Relaxed surfaces of CaSi2 (P6/mmm)

Miller indices refer to the conventional cell with roughly a = 4.0 Å, c = 4.5 Å. A slab's termination, or an adsorbate's site, needn't be the most stable one. Unless it was free, the lattice is the bulk crystal's, which may come from another functional.

A (10-11) slab (3 Ca and 6 Si atoms), relaxed in RPBE:
9
Lattice="4.1212 0 0 2.0606 5.6264 0 0 0 21.4578" pbc="T T F"
Si 2.061 0.811 7.465
Ca 4.121 3.232 7.996
Si 2.061 5.622 8.395
Si 2.061 4.382 10.406
Ca 2.061 1.098 10.729
Si 4.121 3.441 11.052
Si 4.121 2.201 13.063
Ca 2.061 4.591 13.461
Si 2.061 1.386 13.993

A (10-11) slab with H added as an adsorbate (6 Ca, 1 H and 12 Si atoms), relaxed in RPBE with the first 10 atoms held:
19
Lattice="2.0606 5.6264 0 -8.2424 0 0 0 0 21.4578" pbc="T T F"
Si -6.182 0.811 6.215
Si -2.061 0.811 6.215
Ca -4.121 3.232 6.746
Ca 0 3.232 6.746
Si -6.182 5.622 7.145
Si -2.061 5.622 7.145
Si -6.182 4.382 9.156
Si -2.061 4.382 9.156
Ca -6.182 1.098 9.479
Ca -2.061 1.098 9.479
Si -0.001 3.343 9.753
Si -4.121 3.382 9.787
Si 0.002 2.398 11.938
Si -4.118 2.354 11.953
Ca -6.182 4.693 12.225
Ca -2.048 4.672 12.275
Si -2.044 1.348 12.684
Si -6.2 1.363 12.699
H -4.125 3.693 12.848

A (10-11) slab with H added as an adsorbate (6 Ca, 1 H and 12 Si atoms), relaxed in RPBE with the first 10 atoms held:
19
Lattice="2.0606 5.6264 0 -8.2424 0 0 0 0 21.4578" pbc="T T F"
Si -6.182 0.811 6.215
Si -2.061 0.811 6.215
Ca -4.121 3.232 6.746
Ca 0 3.232 6.746
Si -6.182 5.622 7.145
Si -2.061 5.622 7.145
Si -6.182 4.382 9.156
Si -2.061 4.382 9.156
Ca -6.182 1.098 9.479
Ca -2.061 1.098 9.479
Si -4.136 3.322 9.779
Si 0.021 3.316 9.769
Si -0.06 2.614 12.078
Si -4.064 2.659 12.103
Ca -6.233 4.796 12.188
Ca -2.02 4.823 12.242
Si -2.062 1.397 12.627
Si -6.179 1.486 12.57
H -6.19 1.541 14.089

A (10-11) slab (6 Ca and 12 Si atoms), relaxed in RPBE with the first 10 atoms held:
18
Lattice="2.0606 5.6264 0 -8.2424 0 0 0 0 21.4578" pbc="T T F"
Si -6.182 0.811 6.215
Si -2.061 0.811 6.215
Ca -4.121 3.232 6.746
Ca 0 3.232 6.746
Si -6.182 5.622 7.145
Si -2.061 5.622 7.145
Si -6.182 4.382 9.156
Si -2.061 4.382 9.156
Ca -6.182 1.098 9.479
Ca -2.061 1.098 9.479
Si -4.119 3.427 9.805
Si 0 3.439 9.816
Si 0.001 2.212 11.838
Si -4.122 2.233 11.854
Ca -6.18 4.587 12.226
Ca -2.063 4.594 12.226
Si -6.183 1.35 12.719
Si -2.06 1.356 12.715
